Relaxed structures: CsPtF6

A uniaxial stress strained CsPtF6 along [1-100]. Positive strain is tensile. Indices refer to the conventional cell of the ordered crystal (R-3m). The atoms and the rest of the lattice relaxed, so that the only stress is the imposed one.

CsPtF6 (R-3m), relaxed in r2SCAN (VASP):
{"group": "R-3m", "cell": {"a": 7.964, "c": 7.9}, "sites": [["Cs", "3a", 0, 0, 0], ["F", "18h", 0.1095, 0.5547, 0.3088], ["Pt", "3b", 0, 0, 0.5]]}

CsPtF6 (R-3m), relaxed in PBEsol (VASP):
{"group": "R-3m", "cell": {"a": 7.975, "c": 7.904}, "sites": [["Cs", "3a", 0, 0, 0], ["F", "18h", 0.1103, 0.5551, 0.3088], ["Pt", "3b", 0, 0, 0.5]]}

CsPtF6 (R-3m), relaxed in WC (SIESTA):
{"group": "R-3m", "cell": {"a": 7.796, "c": 7.677}, "sites": [["Cs", "3a", 0, 0, 0], ["F", "18h", 0.1063, 0.5532, 0.3144], ["Pt", "3b", 0, 0, 0.5]]}

CsPtF6 (R-3m), -1% uniaxial strain along [1-100], relaxed in r2SCAN (VASP):
{"group": "C2/m", "cell": {"a": 7.0, "b": 7.999, "c": 5.238, "beta": 100.93}, "sites": [["Cs", "2a", 0, 0, 0], ["F", "4i", 0.2463, 0, 0.584], ["F", "8j", 0.0858, 0.3328, 0.7559], ["Pt", "2d", 0, 0.5, 0.5]]}

CsPtF6 (R-3m), -1% uniaxial strain along [1-100], relaxed in PBEsol (VASP):
{"group": "C2/m", "cell": {"a": 6.969, "b": 8.006, "c": 5.267, "beta": 100.76}, "sites": [["Cs", "2a", 0, 0, 0], ["F", "4i", 0.2444, 0, 0.5805], ["F", "8j", 0.0846, 0.3333, 0.7548], ["Pt", "2d", 0, 0.5, 0.5]]}

CsPtF6 (R-3m), -2% uniaxial strain along [1-100], relaxed in r2SCAN (VASP) (doubtful: the cells may differ in a second way, such as a distortion that only some of them made, so their differences needn't come from the stated change):
{"group": "C2/m", "cell": {"a": 7.219, "b": 8.03, "c": 5.034, "beta": 101.77}, "sites": [["Cs", "2a", 0, 0, 0], ["F", "4i", 0.2392, 0.5, 0.3938], ["F", "8j", 0.0949, 0.3331, 0.7625], ["Pt", "2d", 0, 0.5, 0.5]]}

CsPtF6 (R-3m), -2% uniaxial strain along [1-100], relaxed in PBEsol (VASP) (doubtful: this method may have relaxed the cell to another structure than the given one):
{"group": "C2/m", "cell": {"a": 6.957, "b": 8.039, "c": 5.221, "beta": 100.2}, "sites": [["Cs", "2a", 0, 0, 0], ["F", "4i", 0.2433, 0, 0.581], ["F", "8j", 0.0832, 0.3339, 0.7561], ["Pt", "2d", 0, 0.5, 0.5]]}

CsPtF6 (R-3m), -2% uniaxial strain along [1-100], relaxed in WC (SIESTA) (doubtful: the cells may differ in a second way, such as a distortion that only some of them made, so their differences needn't come from the stated change):
{"group": "C2/m", "cell": {"a": 7.301, "b": 7.845, "c": 4.755, "beta": 103.78}, "sites": [["Cs", "2a", 0, 0, 0], ["F", "4i", 0.228, 0.5, 0.3708], ["F", "8j", 0.1092, 0.3296, 0.7749], ["Pt", "2d", 0, 0.5, 0.5]]}

CsPtF6 (R-3m), -3% uniaxial strain along [1-100], relaxed in r2SCAN (VASP) (doubtful: the cells may differ in a second way, such as a distortion that only some of them made, so their differences needn't come from the stated change):
{"group": "C2/m", "cell": {"a": 7.277, "b": 8.059, "c": 4.942, "beta": 101.64}, "sites": [["Cs", "2a", 0, 0, 0], ["F", "4i", 0.2356, 0.5, 0.3865], ["F", "8j", 0.0964, 0.3336, 0.7654], ["Pt", "2d", 0, 0.5, 0.5]]}

CsPtF6 (R-3m), -3% uniaxial strain along [1-100], relaxed in PBEsol (VASP) (doubtful: this method may have relaxed the cell to another structure than the given one):
{"group": "C2/m", "cell": {"a": 6.965, "b": 8.074, "c": 5.161, "beta": 99.75}, "sites": [["Cs", "2a", 0, 0, 0], ["F", "4i", 0.2435, 0, 0.5831], ["F", "8j", 0.0828, 0.3346, 0.758], ["Pt", "2d", 0, 0.5, 0.5]]}

CsPtF6 (R-3m), -3% uniaxial strain along [1-100], relaxed in WC (SIESTA) (doubtful: the cells may differ in a second way, such as a distortion that only some of them made, so their differences needn't come from the stated change):
{"group": "C2/m", "cell": {"a": 7.291, "b": 7.874, "c": 4.707, "beta": 103.29}, "sites": [["Cs", "2a", 0, 0, 0], ["F", "4i", 0.2288, 0.5, 0.3692], ["F", "8j", 0.1086, 0.33, 0.7763], ["Pt", "2d", 0, 0.5, 0.5]]}

CsPtF6 (R-3m), -3% uniaxial strain along [1-100], other dimensions held, relaxed in r2SCAN (VASP):
{"group": "C2/m", "cell": {"a": 6.901, "b": 7.965, "c": 5.18, "beta": 99.73}, "sites": [["Cs", "2a", 0, 0, 0], ["F", "4i", 0.2401, 0, 0.5798], ["F", "8j", 0.0817, 0.3323, 0.7582], ["Pt", "2d", 0, 0.5, 0.5]]}

CsPtF6 (R-3m), -3% uniaxial strain along [1-100], other dimensions held, relaxed in PBEsol (VASP):
{"group": "C2/m", "cell": {"a": 6.906, "b": 7.973, "c": 5.184, "beta": 99.75}, "sites": [["Cs", "2a", 0, 0, 0], ["F", "4i", 0.2409, 0, 0.5809], ["F", "8j", 0.0825, 0.3328, 0.7575], ["Pt", "2d", 0, 0.5, 0.5]]}

CsPtF6 (R-3m), -3% uniaxial strain along [1-100], other dimensions held, relaxed in WC (SIESTA):
{"group": "C2/m", "cell": {"a": 6.727, "b": 7.796, "c": 5.061, "beta": 100.1}, "sites": [["Cs", "2a", 0, 0, 0], ["F", "4i", 0.2333, 0, 0.5786], ["F", "8j", 0.0879, 0.3298, 0.7649], ["Pt", "2d", 0, 0.5, 0.5]]}
